Relaxed structures from a DFT study of SiClCH2CHCH2 adsorbed on Si-terminated IrSi(011) (axes b < a < c)

They can include metastable forms and reference structures, such as a clean host or a free molecule. Learned potentials proposed many of the starting structures, and made any amorphous part.

A slab (C3ClH5Ir48Si49), relaxed in rev-vdW-DF2 with the first 48 atoms held:
106
Lattice="13.176 0 0 -5.5698 11.9409 0 0 0 25" pbc="T T F"
Si 6.923 2.416 6
Si -0.296 2.818 6
Si 2.237 5.401 6
Si 8.194 5.803 6
Si -2.449 8.386 6
Si 3.507 8.788 6
Si 6.04 11.371 6
Si -1.179 11.774 6
Ir 0.398 0.6 6.788
Ir 4.62 2.107 6.788
Ir 8.888 3.585 6.788
Ir -0.066 5.092 6.788
Ir 4.201 6.571 6.788
Ir 8.423 8.078 6.788
Ir -0.485 9.556 6.788
Ir 3.737 11.063 6.788
Ir 6.696 0.194 7.05
Ir 10.963 1.672 7.05
Ir 2.009 3.179 7.05
Ir 6.277 4.657 7.05
Ir -2.677 6.164 7.05
Ir 1.59 7.643 7.05
Ir 5.812 9.15 7.05
Ir -3.096 10.628 7.05
Si 2.703 0.961 7.837
Si 8.66 1.364 7.837
Si 11.193 3.947 7.837
Si 3.973 4.349 7.837
Si 6.506 6.932 7.837
Si -0.713 7.334 7.837
Si 1.82 9.917 7.837
Si 7.777 10.319 7.837
Si 12.434 0.724 8.916
Si 5.215 1.126 8.916
Si 7.747 3.709 8.916
Si 0.528 4.111 8.916
Si 3.061 6.694 8.916
Si 9.018 7.096 8.916
Si -1.625 9.68 8.916
Si 4.331 10.082 8.916
Ir 10.131 0.415 9.704
Ir 1.222 1.894 9.704
Ir 5.444 3.401 9.704
Ir 9.712 4.879 9.704
Ir 0.758 6.386 9.704
Ir 5.025 7.864 9.704
Ir -3.929 9.371 9.704
Ir 0.339 10.849 9.704
Ir 7.52 1.498 9.907
Ir -1.378 2.973 9.908
Ir 2.829 4.482 9.914
Ir -1.832 7.49 9.941
Ir 2.426 8.941 9.905
Ir 6.629 10.46 9.893
Ir -2.27 11.925 9.943
Ir 7.131 5.993 9.982
Si 3.5 2.278 10.73
Si 9.504 2.633 10.723
Si -1.167 5.245 10.73
Si 4.814 5.627 10.737
Si 7.314 8.282 10.707
Si 0.139 8.625 10.707
Si 2.632 11.222 10.723
Si -4.575 11.611 10.697
Si 0.093 2.099 11.869
Si 6.105 2.442 11.881
Si 8.56 5 11.863
Si 1.413 5.431 11.883
Si 3.857 8.05 11.873
Si -3.315 8.403 11.871
Si -0.808 11.036 11.852
Si 5.23 11.389 11.866
Ir 10.966 1.785 12.548
Ir -2.553 6.166 12.524
Ir 1.518 7.79 12.535
Ir 5.95 9.163 12.506
Ir 6.821 0.222 12.553
Ir 2.132 3.226 12.602
Ir 6.232 4.753 12.592
Ir 7.965 7.128 12.744
Ir -3.09 10.7 12.671
Ir 7.474 11.765 12.749
Ir 4.153 1.279 12.752
Ir 8.349 2.797 12.785
Ir -0.516 4.272 12.796
Ir 3.641 5.824 12.775
Ir 3.288 10.241 12.771
Ir -1.068 8.774 12.982
Si 9.086 0.573 13.406
Si 1.804 1.014 13.406
Si 4.376 3.556 13.417
Si 10.331 3.954 13.408
Si -0.318 6.538 13.444
Si 5.617 6.985 13.404
Si 0.968 9.967 13.391
Si 8.079 9.562 13.578
Si -2.195 9.969 14.711
C 8.607 7.375 14.809
H 9.658 7.061 14.868
H 7.987 6.636 15.335
C 8.447 8.811 15.297
H 7.549 8.92 15.929
Cl -0.953 11.214 15.882
C -3.484 9.381 15.977
H -3.73 10.298 16.542
H -3.041 8.673 16.699

A slab (C3ClH5Ir48Si49), relaxed in rev-vdW-DF2 with the first 48 atoms held:
106
Lattice="13.176 0 0 -5.5698 11.9409 0 0 0 25" pbc="T T F"
Si 6.923 2.416 6
Si -0.296 2.818 6
Si 2.237 5.401 6
Si 8.194 5.803 6
Si -2.449 8.386 6
Si 3.507 8.788 6
Si 6.04 11.371 6
Si -1.179 11.774 6
Ir 0.398 0.6 6.788
Ir 4.62 2.107 6.788
Ir 8.888 3.585 6.788
Ir -0.066 5.092 6.788
Ir 4.201 6.571 6.788
Ir 8.423 8.078 6.788
Ir -0.485 9.556 6.788
Ir 3.737 11.063 6.788
Ir 6.696 0.194 7.05
Ir 10.963 1.672 7.05
Ir 2.009 3.179 7.05
Ir 6.277 4.657 7.05
Ir -2.677 6.164 7.05
Ir 1.59 7.643 7.05
Ir 5.812 9.15 7.05
Ir -3.096 10.628 7.05
Si 2.703 0.961 7.837
Si 8.66 1.364 7.837
Si 11.193 3.947 7.837
Si 3.973 4.349 7.837
Si 6.506 6.932 7.837
Si -0.713 7.334 7.837
Si 1.82 9.917 7.837
Si 7.777 10.319 7.837
Si 12.434 0.724 8.916
Si 5.215 1.126 8.916
Si 7.747 3.709 8.916
Si 0.528 4.111 8.916
Si 3.061 6.694 8.916
Si 9.018 7.096 8.916
Si -1.625 9.68 8.916
Si 4.331 10.082 8.916
Ir 10.131 0.415 9.704
Ir 1.222 1.894 9.704
Ir 5.444 3.401 9.704
Ir 9.712 4.879 9.704
Ir 0.758 6.386 9.704
Ir 5.025 7.864 9.704
Ir -3.929 9.371 9.704
Ir 0.339 10.849 9.704
Ir 7.517 1.492 9.905
Ir 7.117 5.962 9.911
Ir -1.858 7.47 9.914
Ir 2.427 8.939 9.908
Ir -2.252 11.927 9.897
Ir 11.787 2.964 9.967
Ir 2.838 4.483 9.956
Ir 6.665 10.486 9.965
Si 3.508 2.265 10.731
Si 9.482 2.655 10.716
Si -1.186 5.268 10.72
Si 4.84 5.635 10.712
Si 0.133 8.618 10.725
Si 2.617 11.221 10.72
Si -4.517 11.62 10.684
Si 7.301 8.239 10.757
Si 0.124 2.052 11.881
Si 6.139 2.455 11.874
Si 8.596 5.093 11.876
Si 1.426 5.445 11.865
Si 3.901 8.07 11.881
Si -3.27 8.421 11.883
Si -0.818 11.053 11.871
Si 5.202 11.415 11.852
Ir -3.15 10.765 12.514
Ir 6.804 0.246 12.563
Ir 6.296 4.784 12.558
Ir -2.549 6.228 12.604
Ir 1.587 7.784 12.565
Ir 5.921 9.182 12.614
Ir 2.067 3.238 12.666
Ir -0.529 4.299 12.739
Ir 3.673 5.796 12.741
Ir 4.143 1.295 12.761
Ir 11.023 1.779 12.824
Ir 8.397 2.83 12.799
Ir 7.978 7.273 12.808
Ir -1.027 8.813 12.77
Ir 3.272 10.268 12.769
Ir 7.408 11.707 12.821
Si 9.033 0.586 13.422
Si 4.42 3.562 13.369
Si 10.326 4.035 13.438
Si -0.292 6.577 13.39
Si 5.627 6.968 13.406
Si 0.939 9.973 13.402
Si 8.2 9.535 13.46
Si 1.869 0.942 13.609
Si 12.035 0.82 14.716
C 1.58 3.194 14.8
H 0.596 3.679 14.92
C 1.519 1.745 15.31
H 2.312 3.816 15.33
C 0.184 1.37 15.96
H 2.356 1.542 15.999
Cl 5.054 11.795 15.982
H 0.3 0.472 16.594
H -0.193 2.173 16.62

A slab (C3ClH5Ir48Si49), relaxed in rev-vdW-DF2 with the first 48 atoms held:
106
Lattice="13.176 0 0 -5.5698 11.9409 0 0 0 25" pbc="T T F"
Si 6.923 2.416 6
Si -0.296 2.818 6
Si 2.237 5.401 6
Si 8.194 5.803 6
Si -2.449 8.386 6
Si 3.507 8.788 6
Si 6.04 11.371 6
Si -1.179 11.774 6
Ir 0.398 0.6 6.788
Ir 4.62 2.107 6.788
Ir 8.888 3.585 6.788
Ir -0.066 5.092 6.788
Ir 4.201 6.571 6.788
Ir 8.423 8.078 6.788
Ir -0.485 9.556 6.788
Ir 3.737 11.063 6.788
Ir 6.696 0.194 7.05
Ir 10.963 1.672 7.05
Ir 2.009 3.179 7.05
Ir 6.277 4.657 7.05
Ir -2.677 6.164 7.05
Ir 1.59 7.643 7.05
Ir 5.812 9.15 7.05
Ir -3.096 10.628 7.05
Si 2.703 0.961 7.837
Si 8.66 1.364 7.837
Si 11.193 3.947 7.837
Si 3.973 4.349 7.837
Si 6.506 6.932 7.837
Si -0.713 7.334 7.837
Si 1.82 9.917 7.837
Si 7.777 10.319 7.837
Si 12.434 0.724 8.916
Si 5.215 1.126 8.916
Si 7.747 3.709 8.916
Si 0.528 4.111 8.916
Si 3.061 6.694 8.916
Si 9.018 7.096 8.916
Si -1.625 9.68 8.916
Si 4.331 10.082 8.916
Ir 10.131 0.415 9.704
Ir 1.222 1.894 9.704
Ir 5.444 3.401 9.704
Ir 9.712 4.879 9.704
Ir 0.758 6.386 9.704
Ir 5.025 7.864 9.704
Ir -3.929 9.371 9.704
Ir 0.339 10.849 9.704
Ir 7.532 1.51 9.92
Ir 7.118 5.957 9.914
Ir -1.855 7.475 9.909
Ir 2.429 8.948 9.895
Ir 6.635 10.458 9.911
Ir -2.262 11.929 9.907
Ir -1.366 3.008 9.952
Ir 2.838 4.48 9.97
Si 3.531 2.259 10.725
Si -1.171 5.278 10.737
Si 4.836 5.638 10.732
Si 7.31 8.244 10.739
Si 0.134 8.624 10.72
Si 2.628 11.228 10.736
Si -4.555 11.603 10.719
Si 9.517 2.641 10.766
Si 0.098 2.146 11.862
Si 6.135 2.498 11.878
Si 8.608 5.109 11.885
Si 1.399 5.478 11.899
Si 3.908 8.103 11.872
Si -3.247 8.426 11.876
Si -0.781 11.097 11.883
Si 5.238 11.461 11.881
Ir 1.595 7.816 12.524
Ir 6.83 0.282 12.584
Ir 10.98 1.837 12.635
Ir 6.298 4.83 12.596
Ir -2.502 6.212 12.567
Ir 5.957 9.236 12.589
Ir -3.084 10.769 12.564
Ir 4.174 1.359 12.809
Ir 8.367 2.87 12.823
Ir 2.107 3.288 12.79
Ir 3.669 5.848 12.767
Ir 7.992 7.296 12.79
Ir -1.017 8.825 12.763
Ir 3.3 10.291 12.792
Ir 7.492 11.82 12.765
Ir -0.521 4.309 13.006
Si 9.089 0.624 13.421
Si 1.869 0.986 13.39
Si 4.443 3.631 13.434
Si 5.64 7.02 13.403
Si 8.21 9.576 13.405
Si 0.968 9.986 13.399
Si 10.322 4.028 13.478
Si -0.288 6.657 13.579
Si 0.885 3.633 14.741
H 2.016 6.874 15.585
C -0.125 6.869 15.696
H -0.193 7.96 15.715
C 1.134 6.283 15.854
Cl 0.639 1.896 15.974
H -1.001 6.338 16.084
C 1.314 4.889 16.192
H 2.343 4.634 16.484
H 0.601 4.547 16.958

A slab (C3ClH5Ir48Si49), relaxed in rev-vdW-DF2 with the first 48 atoms held:
106
Lattice="13.176 0 0 -5.5698 11.9409 0 0 0 25" pbc="T T F"
Si 6.923 2.416 6
Si -0.296 2.818 6
Si 2.237 5.401 6
Si 8.194 5.803 6
Si -2.449 8.386 6
Si 3.507 8.788 6
Si 6.04 11.371 6
Si -1.179 11.774 6
Ir 0.398 0.6 6.788
Ir 4.62 2.107 6.788
Ir 8.888 3.585 6.788
Ir -0.066 5.092 6.788
Ir 4.201 6.571 6.788
Ir 8.423 8.078 6.788
Ir -0.485 9.556 6.788
Ir 3.737 11.063 6.788
Ir 6.696 0.194 7.05
Ir 10.963 1.672 7.05
Ir 2.009 3.179 7.05
Ir 6.277 4.657 7.05
Ir -2.677 6.164 7.05
Ir 1.59 7.643 7.05
Ir 5.812 9.15 7.05
Ir -3.096 10.628 7.05
Si 2.703 0.961 7.837
Si 8.66 1.364 7.837
Si 11.193 3.947 7.837
Si 3.973 4.349 7.837
Si 6.506 6.932 7.837
Si -0.713 7.334 7.837
Si 1.82 9.917 7.837
Si 7.777 10.319 7.837
Si 12.434 0.724 8.916
Si 5.215 1.126 8.916
Si 7.747 3.709 8.916
Si 0.528 4.111 8.916
Si 3.061 6.694 8.916
Si 9.018 7.096 8.916
Si -1.625 9.68 8.916
Si 4.331 10.082 8.916
Ir 10.131 0.415 9.704
Ir 1.222 1.894 9.704
Ir 5.444 3.401 9.704
Ir 9.712 4.879 9.704
Ir 0.758 6.386 9.704
Ir 5.025 7.864 9.704
Ir -3.929 9.371 9.704
Ir 0.339 10.849 9.704
Ir 7.527 1.503 9.918
Ir -1.378 2.972 9.908
Ir 2.833 4.48 9.908
Ir 2.426 8.942 9.905
Ir 6.634 10.458 9.9
Ir -2.261 11.928 9.914
Ir 7.123 5.971 9.962
Ir -1.855 7.466 9.963
Si 3.514 2.265 10.726
Si 9.515 2.644 10.733
Si -1.194 5.254 10.745
Si 4.806 5.644 10.705
Si 7.309 8.258 10.711
Si 0.148 8.62 10.714
Si 2.631 11.222 10.741
Si -4.558 11.601 10.729
Si 0.079 2.095 11.876
Si 6.117 2.45 11.868
Si 8.685 5.073 11.863
Si 1.446 5.439 11.856
Si 3.897 8.091 11.854
Si -3.271 8.404 11.897
Si -0.786 11.06 11.879
Si 5.239 11.422 11.88
Ir 5.962 9.197 12.542
Ir 6.843 0.253 12.586
Ir 10.953 1.813 12.571
Ir 2.137 3.229 12.556
Ir 1.618 7.782 12.56
Ir -3.105 10.74 12.56
Ir 6.298 4.728 12.659
Ir 4.17 1.298 12.78
Ir 8.366 2.855 12.769
Ir -0.524 4.283 12.76
Ir 3.697 5.828 12.762
Ir -2.554 6.258 12.759
Ir -0.997 8.808 12.75
Ir 3.308 10.27 12.797
Ir 7.479 11.788 12.785
Ir 7.929 7.217 12.873
Si 9.091 0.618 13.427
Si 1.841 1.007 13.393
Si 4.369 3.577 13.409
Si -0.227 6.555 13.36
Si 8.185 9.535 13.431
Si 0.963 9.973 13.396
Si 5.545 7.08 13.528
Si 10.371 3.948 13.645
Si 7.498 5.497 14.486
C -2.608 6.158 14.956
H 9.893 6.968 15.27
C 10.09 4.758 15.363
H -1.617 6.367 15.388
C 8.623 4.769 15.818
Cl 5.892 6.566 15.824
H 8.254 3.753 16.041
H 10.717 4.314 16.156
H 8.505 5.383 16.729
